Relaxed point defects in SnOSr3 (R-3m)

Each is one defect in a periodic cell, named by the atoms that it adds and removes. Nearby atoms may have rearranged, and its site needn't be the most stable one. Unless it was free, the lattice is the bulk crystal's, which may come from another functional.

One O vacancy (O11Sn12Sr36, charge +1, atomic moments summing to 0.2 μB), relaxed in r2SCAN+rVV10:
59
Lattice="-7.256 -4.1893 8.9796 0 8.3785 8.9796 -7.256 4.1893 -8.9796" pbc="T T T"
Sr -9.115 3.105 -6
Sr -5.384 3.106 -5.999
Sr -7.249 6.339 -6.003
Sn -7.255 4.198 -3.021
O -10.875 2.097 -1.411
O -3.632 2.097 -1.411
O -7.253 8.373 -1.408
Sr -12.694 3.141 -0.001
Sr -9.073 3.139 -0.014
Sr -5.432 3.141 -0.011
Sr -1.813 3.141 -0.001
Sr -7.252 6.29 -0.008
Sn -3.626 6.282 0
O -7.254 4.186 1.493
Sr -7.251 2.047 2.88
Sr -9.102 5.25 2.882
Sr -5.397 5.251 2.88
Sr -9.12 -1.093 2.982
Sr -5.379 -1.092 2.983
Sn -10.859 2.096 3.03
Sn -3.645 2.095 3.031
Sr -12.756 5.203 2.985
Sr -1.744 5.203 2.984
Sn -7.253 8.341 3.028
Sr -10.884 8.445 2.987
Sr -3.618 8.444 2.986
Sn -7.254 0.033 5.949
Sn -10.862 6.281 5.946
Sn -3.649 6.279 5.946
Sr -10.891 -0.069 5.989
Sr -3.621 -0.07 5.99
Sr -12.764 3.172 5.99
Sr -1.751 3.171 5.992
Sr -9.128 9.469 5.992
Sr -5.389 9.469 5.993
Sr -9.112 3.124 6.095
Sr -5.405 3.126 6.095
Sr -7.257 6.327 6.096
O -7.254 4.189 7.483
Sr -7.255 2.085 8.985
Sn -3.626 2.093 8.977
Sr -12.697 5.235 8.978
Sr -9.076 5.235 8.987
Sr -5.435 5.236 8.989
Sr -1.813 5.233 8.977
Sn -14.51 8.377 8.977
Sr -10.883 8.377 8.978
Sn -7.254 8.376 8.977
Sr -3.626 8.376 8.978
O -7.254 0.001 10.385
O -10.876 6.278 10.387
O -3.632 6.277 10.387
Sn -7.254 4.177 11.996
O -7.255 -0.001 13.468
O -10.881 6.281 13.468
O -3.627 6.282 13.468
Sr -7.258 2.036 14.981
Sr -9.123 5.269 14.977
Sr -5.394 5.269 14.978

One Sn vacancy (O12Sn11Sr36, charge +2), relaxed in r2SCAN+rVV10:
59
Lattice="-7.256 -4.1893 8.9796 0 8.3785 8.9796 -7.256 4.1893 -8.9796" pbc="T T T"
Sr -9.15 3.084 -6.055
Sr -5.352 3.083 -6.052
Sr -7.254 6.381 -6.081
O -7.258 8.349 -4.496
O -10.868 2.108 -1.426
O -3.641 2.107 -1.428
O -7.257 8.362 -1.421
Sr -10.895 0.014 -0.004
Sr -3.605 0.012 -0.004
Sn -7.255 0.053 -0.033
Sn -10.846 6.262 -0.037
Sn -3.667 6.261 -0.037
Sr -9.112 3.135 0.073
Sr -5.39 3.13 0.082
Sr -7.256 6.359 0.126
O -7.253 4.187 1.409
Sr -10.896 8.431 2.949
Sr -3.609 8.429 2.947
Sr -9.107 -1.092 2.963
Sr -5.396 -1.087 2.963
Sr -7.258 2.151 2.993
Sr -12.746 5.202 2.961
Sr -9.03 5.198 3.018
Sr -5.481 5.204 3.023
Sr -1.766 5.199 2.96
Sn -10.923 2.052 3.053
Sn -3.589 2.055 3.058
Sn -7.253 8.411 3.059
O -7.258 4.185 4.492
O -10.869 10.47 4.48
O -3.638 10.465 4.479
Sn -7.257 -0.011 5.937
Sn -10.889 6.293 5.941
Sn -3.626 6.29 5.939
Sr -10.792 -0.072 5.976
Sr -3.727 -0.07 5.982
Sr -12.719 3.246 5.997
Sr -9.015 3.16 6.008
Sr -5.508 3.158 6.008
Sr -1.804 3.251 6
Sr -7.263 6.217 5.996
Sr -9.181 9.379 5.998
Sr -5.332 9.376 5.995
O -7.258 4.196 7.565
Sr -9.053 -1.048 8.939
Sr -5.449 -1.04 8.944
Sr -5.431 5.25 8.945
Sr -9.08 5.251 8.946
Sr -7.252 2.12 8.991
Sr -12.695 5.261 8.95
Sr -1.814 5.259 8.957
O -7.255 -0.002 10.375
O -10.888 6.291 10.376
O -3.623 6.292 10.376
Sn -7.253 4.171 11.975
Sr -7.26 2.044 14.95
Sr -9.106 5.254 14.962
Sr -5.409 5.258 14.963
Sn -7.255 4.192 17.946

One Sn vacancy (O12Sn11Sr36, charge -2), relaxed in r2SCAN+rVV10:
59
Lattice="-7.256 -4.1893 8.9796 0 8.3785 8.9796 -7.256 4.1893 -8.9796" pbc="T T T"
Sr -9.139 3.089 -6.056
Sr -5.391 3.097 -6.031
Sr -7.25 6.344 -6.04
O -7.255 8.333 -4.495
O -10.89 2.108 -1.424
O -3.603 2.102 -1.401
O -7.248 8.345 -1.408
Sr -10.878 0.02 0.002
Sn -7.25 0.011 -0.018
Sr -3.626 0.013 -0.002
Sr -9.076 3.171 -0.001
Sr -5.391 3.17 0.044
Sr -7.243 6.287 0.036
Sr -9.075 9.391 -0.02
O -7.255 4.203 1.41
Sr -9.118 -1.07 2.967
Sr -5.416 -1.098 2.959
Sn -10.873 2.083 2.983
Sn -3.652 2.083 2.999
Sr -7.25 2.167 2.962
Sr -12.742 5.196 3.009
Sr -9.022 5.212 2.984
Sr -5.473 5.212 3.008
Sr -1.755 5.212 3
Sr -10.9 8.414 2.951
Sn -7.256 8.378 2.996
Sr -3.631 8.426 2.971
O -10.895 -2.084 4.477
O -7.253 4.198 4.492
Sn -7.262 0.006 5.943
Sn -10.891 6.281 5.939
Sn -3.615 6.281 5.943
Sr -10.815 -0.064 5.973
Sr -3.723 -0.071 5.95
Sr -12.744 3.139 6.018
Sr -1.774 3.132 6.001
Sr -9.027 3.185 6.005
Sr -5.495 3.178 6.004
Sr -7.264 6.238 5.989
Sr -9.156 9.456 5.976
Sr -5.378 9.466 6.003
O -7.253 4.201 7.563
Sr -5.44 5.251 8.946
Sr -9.056 -1.013 8.97
Sr -5.428 -1.004 8.972
Sn -10.842 2.106 9.018
Sr -7.257 2.114 8.996
Sn -3.648 2.093 9.001
Sr -12.689 5.217 8.969
Sr -9.066 5.244 8.968
O -7.249 0.01 10.382
O -10.884 6.289 10.37
O -3.633 6.276 10.362
Sn -7.257 4.184 12.022
O -3.641 6.281 13.441
Sr -7.255 2.006 14.967
Sr -5.403 5.245 14.967
Sr -9.121 5.255 14.969
Sn -7.253 4.184 17.93

One Sn vacancy (O12Sn11Sr36, charge +3, atomic moments summing to 0.2 μB), relaxed in r2SCAN+rVV10:
59
Lattice="-7.256 -4.1893 8.9796 0 8.3785 8.9796 -7.256 4.1893 -8.9796" pbc="T T T"
Sr -9.166 3.078 -6.082
Sr -5.334 3.077 -6.08
Sr -7.253 6.4 -6.097
O -7.257 8.356 -4.498
O -10.868 2.107 -1.425
O -3.642 2.107 -1.427
O -7.257 8.363 -1.423
Sn -3.687 6.252 -0.052
Sn -7.256 0.072 -0.047
Sn -10.824 6.251 -0.048
Sr -9.139 3.119 0.122
Sr -5.368 3.116 0.127
Sr -7.256 6.393 0.172
O -7.255 4.19 1.418
Sr -10.899 8.429 2.946
Sr -3.602 8.426 2.943
Sr -9.101 -1.098 2.952
Sr -5.398 -1.091 2.954
Sr -7.255 2.147 3.021
Sr -12.746 5.211 2.952
Sr -9.03 5.201 3.038
Sr -5.478 5.202 3.04
Sr -1.763 5.206 2.951
Sn -10.943 2.048 3.073
Sn -3.567 2.049 3.078
Sn -7.255 8.433 3.078
O -7.258 4.186 4.498
O -10.869 10.474 4.477
O -3.639 10.471 4.475
Sn -7.257 -0.013 5.935
Sn -10.891 6.293 5.938
Sn -3.626 6.291 5.939
Sr -10.748 -0.079 5.981
Sr -3.768 -0.078 5.985
Sr -9.015 3.163 6.013
Sr -5.504 3.165 6.01
Sr -12.705 3.281 5.998
Sr -1.814 3.287 5.997
Sr -7.261 6.215 6.006
Sr -9.205 9.355 5.995
Sr -5.306 9.35 5.993
O -7.257 4.19 7.565
Sr -9.046 -1.056 8.937
Sr -5.459 -1.055 8.94
Sr -9.075 5.245 8.947
Sr -5.438 5.246 8.949
Sr -12.7 5.274 8.943
Sr -1.812 5.271 8.945
Sr -7.256 2.107 8.978
Sr -10.902 8.383 8.963
Sr -3.606 8.381 8.962
O -7.256 -0.002 10.37
O -10.883 6.285 10.369
O -3.627 6.287 10.37
Sn -7.255 4.174 11.954
Sr -7.26 2.056 14.945
Sr -9.1 5.248 14.949
Sr -5.416 5.251 14.951
Sn -7.255 4.191 17.947

One Sn vacancy (O12Sn11Sr36, charge +1, atomic moments summing to 0.2 μB), relaxed in r2SCAN+rVV10:
59
Lattice="-7.256 -4.1893 8.9796 0 8.3785 8.9796 -7.256 4.1893 -8.9796" pbc="T T T"
Sr -9.133 3.087 -6.071
Sr -5.384 3.087 -6.063
Sr -7.254 6.341 -6.076
O -7.258 8.327 -4.486
O -10.862 2.116 -1.431
O -3.642 2.117 -1.427
O -7.253 8.38 -1.41
Sr -10.891 0.016 -0.011
Sr -3.621 0.018 -0.008
Sn -7.256 0.051 -0.033
Sn -10.862 6.264 -0.027
Sr -9.091 3.159 0.054
Sr -5.4 3.164 0.068
Sr -7.248 6.352 0.13
O -7.252 4.188 1.435
Sr -10.897 8.434 2.947
Sr -9.117 -1.085 2.965
Sr -5.393 -1.084 2.957
Sn -10.912 2.056 3.047
Sn -3.605 2.06 3.048
Sr -7.254 2.161 2.989
Sr -12.742 5.175 2.981
Sr -9.027 5.2 3.022
Sr -5.476 5.206 3.035
Sr -1.765 5.178 2.975
Sn -7.255 8.379 3.043
Sr -3.613 8.435 2.952
O -7.258 4.184 4.504
O -10.873 10.47 4.471
O -3.648 10.476 4.478
Sn -7.258 -0.005 5.933
Sn -10.887 6.289 5.94
Sn -3.632 6.288 5.943
Sr -10.827 -0.068 5.987
Sr -3.7 -0.074 5.972
Sr -12.736 3.202 6.024
Sr -9.015 3.156 6.015
Sr -5.506 3.154 6.011
Sr -1.778 3.201 6.018
Sr -7.262 6.217 5.998
Sr -9.168 9.4 5.977
Sr -5.352 9.404 5.987
O -7.256 4.195 7.568
Sr -9.053 -1.029 8.937
Sr -5.448 -1.031 8.937
Sr -12.692 5.265 8.948
Sr -9.078 5.252 8.947
Sr -5.431 5.254 8.937
Sn -10.884 2.089 8.969
Sr -7.257 2.127 9.014
Sr -1.816 5.257 8.951
O -7.253 -0.007 10.376
O -10.882 6.289 10.368
O -3.633 6.285 10.361
Sn -7.252 4.174 11.987
Sr -7.258 2.035 14.953
Sr -9.113 5.257 14.955
Sr -5.407 5.254 14.957
Sn -7.254 4.191 17.901

One Sn vacancy (O12Sn11Sr36, charge -1, atomic moments summing to 0.3 μB), relaxed in r2SCAN+rVV10:
59
Lattice="-7.256 -4.1893 8.9796 0 8.3785 8.9796 -7.256 4.1893 -8.9796" pbc="T T T"
Sr -5.368 3.089 -6.065
Sr -9.115 3.107 -6.019
Sr -7.263 6.343 -6.009
O -10.89 2.096 -1.413
O -3.621 2.098 -1.415
O -7.249 8.392 -1.414
Sr -3.617 0.01 -0.003
Sr -9.085 3.144 0.018
Sr -5.433 3.143 0.01
Sr -7.248 6.284 -0.003
O -7.259 4.187 1.406
Sr -9.108 -1.084 2.974
Sr -5.389 -1.078 2.973
Sn -10.88 2.075 3.006
Sn -3.645 2.083 3.001
Sr -7.25 2.157 2.973
Sr -12.744 5.205 2.976
Sr -9.018 5.206 2.986
Sr -5.483 5.206 2.985
Sr -1.765 5.203 2.977
Sr -10.887 8.439 2.965
Sn -7.253 8.366 2.998
Sr -3.618 8.429 2.964
O -3.629 -2.092 4.484
O -7.252 4.191 4.489
O -3.639 10.477 4.478
Sn -7.261 0.013 5.946
Sn -10.879 6.293 5.941
Sn -3.637 6.296 5.941
Sr -10.888 -0.067 5.986
Sr -3.637 -0.067 5.99
Sr -12.748 3.195 5.986
Sr -9.016 3.165 5.997
Sr -5.5 3.167 6.006
Sr -1.764 3.164 6.005
Sr -7.261 6.222 5.991
Sr -9.15 9.436 5.998
Sr -5.387 9.44 5.995
O -7.255 4.197 7.565
Sr -9.06 -1.036 8.961
Sr -5.445 -1.038 8.974
Sn -10.863 2.1 8.99
Sr -7.251 2.116 9.005
Sn -3.65 2.1 8.994
Sr -12.684 5.227 8.955
Sr -9.065 5.239 8.975
Sr -5.434 5.238 8.973
Sr -1.814 5.233 8.966
Sr -10.876 8.379 8.963
Sn -7.257 8.365 8.991
O -7.258 0.002 10.378
O -10.872 6.279 10.367
O -3.623 6.289 10.378
Sn -7.259 4.179 12.017
O -7.259 0.005 13.459
Sr -7.269 2.038 14.964
Sr -9.125 5.261 14.971
Sr -5.405 5.263 14.971
Sn -7.257 4.189 17.911

One interstitial O atom (O13Sn12Sr36, charge -2), loosely relaxed in r2SCAN+rVV10:
61
Lattice="-7.256 -4.1893 8.9796 0 8.3785 8.9796 -7.256 4.1893 -8.9796" pbc="T T T"
Sr -9.111 3.107 -5.984
Sr -5.378 3.087 -6.021
Sr -7.262 6.361 -6.022
O -10.881 2.094 -4.476
Sn -7.273 4.179 -3.053
O -10.877 2.098 -1.444
O -3.629 2.096 -1.408
O -7.267 8.394 -1.406
Sn -14.495 0.008 0.001
Sr -10.888 0.027 -0.007
Sn -7.275 0.012 -0.008
Sr -12.679 3.144 -0.028
Sr -9.076 3.155 -0.035
Sr -5.434 3.189 -0.04
Sn -10.882 6.27 -0.007
Sr -7.222 6.291 -0.017
Sr -9.075 9.449 0.037
Sr -3.62 0.019 0.058
O -7.305 4.167 1.348
Sr -9.117 -1.114 2.967
Sr -5.389 -1.08 3.009
Sn -3.631 2.05 3.027
Sn -10.888 2.087 2.975
Sr -7.228 2.169 2.96
Sr -12.755 5.2 2.961
Sr -9.008 5.201 2.963
Sr -5.488 5.195 2.964
Sr -1.757 5.195 2.951
O -3.621 6.27 2.95
Sr -10.877 8.444 2.998
Sn -7.293 8.392 3.027
Sr -3.628 8.424 2.953
O -10.887 -2.056 4.499
O -14.466 4.167 4.502
O -7.303 4.168 4.502
Sr -10.889 -0.045 5.945
Sn -7.233 -0.009 5.926
Sn -10.879 6.318 5.931
Sr -3.641 -0.048 5.978
Sr -12.747 3.156 5.968
Sr -9.035 3.16 5.962
Sr -5.493 3.202 6.003
Sr -1.771 3.2 6.012
Sr -7.231 6.21 5.981
Sr -9.12 9.443 5.977
Sr -5.367 9.427 6.011
Sn -3.627 6.297 6.247
O -7.244 4.201 7.568
Sn -10.889 2.099 8.652
Sr -9.07 -1.01 8.935
Sr -12.669 5.227 8.933
Sr -9.095 5.213 8.937
Sr -7.283 2.106 8.971
Sr -5.444 5.248 9.016
O -7.2 -0.025 10.32
O -10.879 6.339 10.324
O -3.631 6.29 10.451
Sn -7.224 4.203 12.004
Sr -7.298 2.021 14.958
Sr -9.16 5.238 14.984
Sr -5.401 5.264 14.965

One interstitial O atom (O13Sn12Sr36, charge -1, atomic moments summing to 0.4 μB), loosely relaxed in r2SCAN+rVV10:
61
Lattice="-7.256 -4.1893 8.9796 0 8.3785 8.9796 -7.256 4.1893 -8.9796" pbc="T T T"
Sr -9.113 3.103 -5.988
Sr -5.38 3.101 -5.995
Sr -7.251 6.354 -5.984
O -10.882 2.097 -4.479
Sn -7.273 4.189 -3.031
O -10.88 2.099 -1.42
O -3.628 2.088 -1.4
O -7.274 8.391 -1.399
Sn -14.507 0.005 0.005
Sr -10.887 0.014 0.004
Sn -7.259 0.007 0.002
Sr -3.626 0.009 0.029
Sr -12.685 3.134 0.002
Sr -9.078 3.14 0.001
Sr -5.457 3.133 -0.011
Sn -10.88 6.281 -0.003
Sr -7.286 6.288 0.002
O -7.28 4.179 1.394
O -3.622 6.28 2.146
Sr -9.118 -1.1 2.986
Sr -5.387 -1.077 3.001
Sn -10.886 2.087 2.985
Sn -3.632 2.073 3.027
Sr -7.239 2.166 2.995
Sr -12.753 5.195 2.99
Sr -9.011 5.195 2.993
Sr -5.456 5.212 2.974
Sr -1.782 5.22 2.968
Sr -10.872 8.439 2.996
Sn -7.275 8.382 3.026
Sr -3.618 8.403 2.979
O -10.886 -2.051 4.512
O -14.476 4.168 4.515
O -7.294 4.171 4.514
Sn -7.232 0 5.946
Sn -10.88 6.313 5.949
Sr -3.64 -0.051 6
Sr -10.887 -0.043 6.004
Sr -12.744 3.162 6.014
Sr -9.034 3.165 6.011
Sr -5.498 3.191 5.989
Sr -1.767 3.193 5.996
Sr -7.254 6.215 5.989
Sr -9.125 9.45 5.991
Sr -5.376 9.448 5.997
Sn -3.626 6.287 6.083
O -7.24 4.197 7.577
Sn -10.886 2.091 8.806
Sr -9.05 -1.061 8.963
Sr -7.227 2.1 8.99
Sr -5.448 5.249 8.998
Sr -12.71 5.274 8.96
Sr -9.058 5.267 8.965
Sr -1.814 5.254 9.001
O -7.23 -0.014 10.371
O -10.883 6.305 10.368
O -3.632 6.284 10.418
Sn -7.243 4.192 12.006
Sr -7.271 2.025 14.963
Sr -9.148 5.259 14.971
Sr -5.396 5.27 14.977

One interstitial Sn atom (O12Sn13Sr36, charge +2), relaxed in r2SCAN+rVV10:
61
Lattice="-7.256 -4.1893 8.9796 0 8.3785 8.9796 -7.256 4.1893 -8.9796" pbc="T T T"
Sr -9.12 3.081 -5.936
O -10.857 2.097 -4.454
Sn -7.246 4.21 -3.038
O -10.861 2.114 -1.365
O -3.591 2.147 -1.419
O -7.201 8.402 -1.42
Sn -14.462 0.025 0.028
Sn -7.209 0.051 0.045
Sr -8.999 3.17 0.045
Sr -5.391 3.232 -0.03
Sr -7.198 6.316 0.002
Sr -3.548 0.087 0.072
Sn -10.821 6.274 0.055
Sr -8.956 9.487 0.059
O -7.127 4.27 1.411
Sn -12.32 1.505 2.786
Sr -9.091 -1.091 2.981
Sr -5.363 -1.082 3.007
Sr -6.886 2.232 2.999
Sr -0.6 2.252 2.971
Sr -12.726 5.055 2.964
Sr -8.827 5.322 3.032
Sr -5.386 5.276 2.988
Sr -1.717 5.354 2.987
Sn -7.227 8.31 3.045
Sr -10.882 8.408 2.996
Sr -3.497 8.428 2.987
Sr -5.525 11.073 2.964
Sn -3.695 2.154 3.057
Sn -9.916 2.267 3.214
O -0.062 4.234 4.495
O -7.078 4.299 4.548
Sr -10.92 -0.065 5.911
Sn -7.229 0.076 5.945
Sr -12.799 3.11 5.909
Sn -10.811 6.293 5.928
Sr -3.584 -0.048 6.039
Sr -5.407 3.237 6.046
Sr -7.15 6.271 6.039
Sn -3.528 6.383 6.043
Sr -9.093 9.463 6.043
Sr -8.888 3.25 6.134
Sr -1.776 3.267 6.094
Sr -5.324 9.441 6.085
O -7.141 4.266 7.623
Sr -5.532 -1.013 8.892
Sr -9.088 -0.844 8.881
Sn -10.826 2.15 8.937
Sr -12.54 5.167 8.861
Sr -8.952 5.296 9.023
Sr -5.322 5.308 8.992
Sr -10.864 8.346 8.961
Sr -7.143 2.201 9.06
O -7.319 0.086 10.37
O -10.836 6.245 10.388
O -3.556 6.324 10.43
Sn -7.19 4.205 12.028
O -10.859 6.25 13.466
Sr -7.181 2.045 14.967
Sr -9.068 5.315 15.012
Sr -5.344 5.261 14.975

One interstitial Sn atom (O12Sn13Sr36, charge -2), relaxed in r2SCAN+rVV10:
61
Lattice="-7.256 -4.1893 8.9796 0 8.3785 8.9796 -7.256 4.1893 -8.9796" pbc="T T T"
Sr -9.048 3.147 -6.319
Sr -5.298 3.189 -5.788
Sr -7.193 6.388 -5.807
O -3.628 2.096 -4.491
Sn -7.201 4.238 -2.961
O -3.702 2.107 -1.435
O -10.734 2.19 -1.418
O -7.281 8.317 -1.43
Sr -8.914 3.23 -0.092
Sn -7.259 0.001 0
Sr -5.681 9.841 0.01
Sr -10.564 0.092 0.079
Sr -5.307 3.204 0.056
Sr -12.458 3.369 0.079
Sr -7.132 6.374 0.059
Sn -13.547 0.548 0.739
O -7.212 4.21 1.425
Sr -1.818 5.128 2.876
Sr -3.74 8.433 2.875
Sr -9.077 -1.142 2.973
Sn -3.61 2.046 3.011
Sr -7.254 2.147 2.96
Sr -9.02 5.202 2.965
Sr -5.505 5.192 3.023
Sr -12.778 5.256 2.971
Sn -7.296 8.398 3.006
Sr -5.385 -1.136 3.056
Sn -10.75 2.163 3.146
Sr -10.938 8.463 3.067
O -3.627 -2.093 4.489
O -7.257 4.189 4.489
O 0 4.189 4.488
Sn -3.76 6.217 5.832
Sr -3.573 -0.081 5.91
Sr -9.126 9.519 5.92
Sn -7.216 -0.018 5.972
Sr -1.734 3.124 6.007
Sr -9.007 3.187 5.957
Sr -5.492 3.18 6.011
Sr -7.256 6.232 6.017
Sn -10.904 6.336 5.968
Sr -5.435 9.524 6.004
Sr -10.772 -0.053 6.104
Sr -12.694 3.251 6.102
O -7.299 4.171 7.554
Sn -0.961 7.835 8.236
Sr -7.383 2.007 8.92
Sr -2.054 5.011 8.9
Sr -9.206 5.174 8.924
Sr -3.949 8.289 8.898
Sr -8.833 -1.461 8.971
Sn -10.884 2.097 8.979
Sn -3.628 2.093 8.979
Sr -5.597 5.151 9.071
O -7.232 0.064 10.407
O -3.777 6.192 10.395
O -10.812 6.275 10.413
Sn -7.31 4.143 11.939
Sr -7.318 1.991 14.783
Sr -9.215 5.191 14.766
Sr -5.463 5.232 15.299

One interstitial Sn atom (O12Sn13Sr36, charge +1, atomic moments summing to 0.4 μB), relaxed in r2SCAN+rVV10:
61
Lattice="-7.256 -4.1893 8.9796 0 8.3785 8.9796 -7.256 4.1893 -8.9796" pbc="T T T"
Sr -9.129 3.08 -5.922
O -10.864 2.096 -4.45
Sn -7.26 4.204 -3.015
O -10.861 2.11 -1.355
O -3.589 2.149 -1.423
O -7.198 8.401 -1.419
Sn -14.47 0.03 0.011
Sn -7.212 0.049 0.044
Sr -8.985 3.174 0.039
Sr -5.381 3.226 -0.02
Sn -10.82 6.286 0.049
Sr -7.188 6.314 -0.005
Sr -3.531 0.092 0.072
Sr -8.942 9.485 0.077
O -7.112 4.277 1.409
Sn -12.314 1.369 2.82
Sr -5.386 -1.09 3.016
Sr -9.166 -0.976 2.978
Sr -6.938 2.228 3.008
Sr -0.582 2.244 2.959
Sr -12.671 4.993 2.974
Sr -5.375 5.272 2.993
Sr -8.802 5.367 3.022
Sr -1.69 5.351 2.98
Sr -10.907 8.406 2.997
Sr -3.457 8.427 2.989
Sr -5.536 10.996 2.952
Sn -3.704 2.149 3.056
Sn -7.258 8.299 3.053
Sn -10.005 2.45 3.189
O -0.057 4.23 4.495
O -3.611 10.429 4.487
O -7.075 4.3 4.55
Sr -10.939 -0.06 5.893
Sn -7.224 0.057 5.948
Sr -12.803 3.107 5.908
Sn -10.825 6.296 5.94
Sr -3.597 -0.047 6.046
Sr -5.408 3.236 6.042
Sr -7.152 6.269 6.039
Sn -3.529 6.373 6.027
Sr -9.093 9.459 6.04
Sr -8.888 3.242 6.126
Sr -1.776 3.274 6.091
Sr -5.323 9.429 6.091
O -7.134 4.264 7.624
Sr -12.519 5.152 8.845
Sr -5.508 -1.026 8.931
Sr -9.065 -0.837 8.854
Sn -10.815 2.143 8.936
Sr -8.928 5.307 9.038
Sr -5.301 5.319 8.972
Sr -10.887 8.339 8.96
Sr -7.115 2.201 9.068
O -7.309 0.083 10.371
O -10.835 6.225 10.379
O -3.557 6.331 10.431
Sn -7.189 4.22 12.028
Sr -7.18 2.053 14.956
Sr -9.066 5.32 14.995
Sr -5.357 5.285 14.992

One interstitial Sn atom (O12Sn13Sr36, charge -1, atomic moments summing to 0.5 μB), relaxed in r2SCAN+rVV10:
61
Lattice="-7.256 -4.1893 8.9796 0 8.3785 8.9796 -7.256 4.1893 -8.9796" pbc="T T T"
Sr -9.12 3.124 -6.237
Sr -5.286 3.176 -5.868
Sr -7.185 6.401 -5.841
O -3.628 2.096 -4.491
Sn -7.202 4.23 -3.005
O -3.686 2.099 -1.43
O -10.729 2.19 -1.432
O -7.273 8.314 -1.431
Sr -8.911 3.231 -0.102
Sn -7.256 0.001 -0.001
Sr -10.516 0.08 0.045
Sr -1.609 2.77 0.016
Sr -5.311 3.211 0.048
Sr -12.454 3.42 0.041
Sr -7.116 6.362 0.049
Sn -13.506 0.603 0.598
O -7.209 4.21 1.42
Sr -1.816 5.143 2.894
Sr -3.72 8.432 2.893
Sr -9.077 -1.146 2.986
Sn -3.608 2.046 3.012
Sr -7.246 2.151 2.96
Sr -9.019 5.197 2.958
Sr -5.502 5.195 3.024
Sr -12.782 5.26 2.977
Sn -7.291 8.403 2.998
Sr -5.415 -1.145 3.063
Sn -10.77 2.145 3.118
Sr -10.949 8.444 3.071
O -3.628 -2.094 4.489
O -7.255 4.19 4.489
O 0 4.19 4.489
Sr -3.563 -0.064 5.908
Sn -3.742 6.235 5.86
Sr -9.097 9.525 5.915
Sn -7.22 -0.023 5.98
Sr -1.73 3.12 6.002
Sr -9.009 3.186 5.954
Sr -5.493 3.182 6.022
Sr -7.266 6.229 6.019
Sn -10.904 6.335 5.967
Sr -5.434 9.526 5.992
Sr -10.791 -0.051 6.086
Sr -12.696 3.238 6.085
O -7.304 4.17 7.558
Sn -1.006 7.778 8.38
Sr -7.396 2.019 8.929
Sr -2.059 4.961 8.937
Sr -9.201 5.17 8.93
Sr -3.996 8.3 8.933
Sn -10.884 2.096 8.979
Sn -3.628 2.095 8.979
Sr -12.903 5.611 8.962
Sr -5.6 5.15 9.08
O -7.239 0.066 10.409
O -3.783 6.19 10.41
O -10.826 6.282 10.408
Sn -7.31 4.15 11.983
Sr -7.327 1.979 14.819
Sr -9.227 5.204 14.846
Sr -5.391 5.256 15.215

One interstitial Sr atom (O12Sn12Sr37, charge +2), relaxed in r2SCAN+rVV10:
61
Lattice="-7.256 -4.1893 8.9796 0 8.3785 8.9796 -7.256 4.1893 -8.9796" pbc="T T T"
Sr -9.213 3.218 -6.104
Sr -7.327 6.407 -5.939
Sr -5.608 2.918 -5.702
Sn -7.302 4.238 -2.978
O -3.652 2.127 -1.394
O -7.273 8.433 -1.374
O -10.95 1.762 -1.131
Sn -7.083 0.024 0.046
Sr -3.658 0.019 0.023
Sn -0.241 0.009 -0.005
Sr -9.115 3.112 0.014
Sr -5.477 3.173 0.017
Sr -1.884 3.158 0.045
Sr -7.292 6.298 0.016
Sr -5.463 9.491 0.03
Sn -3.664 6.317 0.055
Sr -11.839 0.597 0.9
O -7.301 4.171 1.416
Sr -5.468 -1.107 3.004
Sr -9.222 -1.027 2.979
Sr -7.285 2.164 3.019
Sr -12.766 5.185 2.967
Sr -9.04 5.199 2.969
Sr -5.514 5.176 2.984
Sr -1.78 5.237 2.998
Sr -10.912 8.443 2.99
Sn -7.27 8.368 3.021
Sn -3.67 2.117 3.052
Sr -3.681 8.34 3.145
Sn -10.886 2.205 3.334
O -3.634 -2.023 4.535
O -7.275 4.197 4.51
O -0.043 4.224 4.513
O -3.681 10.438 4.494
Sn -10.939 6.21 5.691
Sr -8.963 9.677 5.743
Sr -3.631 0.085 5.865
Sr -10.921 -0.027 6.032
Sn -7.287 0.036 5.951
Sr -5.539 3.188 6.024
Sr -1.803 3.247 6.037
Sr -7.252 6.202 5.982
Sn -3.646 6.301 5.971
Sr -12.79 3.218 6.051
Sr -9.063 3.232 6.058
Sr -5.359 9.384 6.148
O -7.288 4.21 7.629
Sr -10.004 7.817 8.131
Sr -5.562 -0.774 8.778
Sr -7.287 2.112 8.999
Sn -3.652 2.095 8.963
Sr -1.837 5.245 9.005
Sr -5.43 5.258 8.976
Sr -9.01 4.998 9.226
O -10.892 6.641 10.178
O -7.285 0.018 10.377
O -3.665 6.287 10.418
Sn -7.284 4.193 12.052
Sr -7.287 2.066 14.985
Sr -9.106 5.329 15
Sr -5.347 5.251 15.028
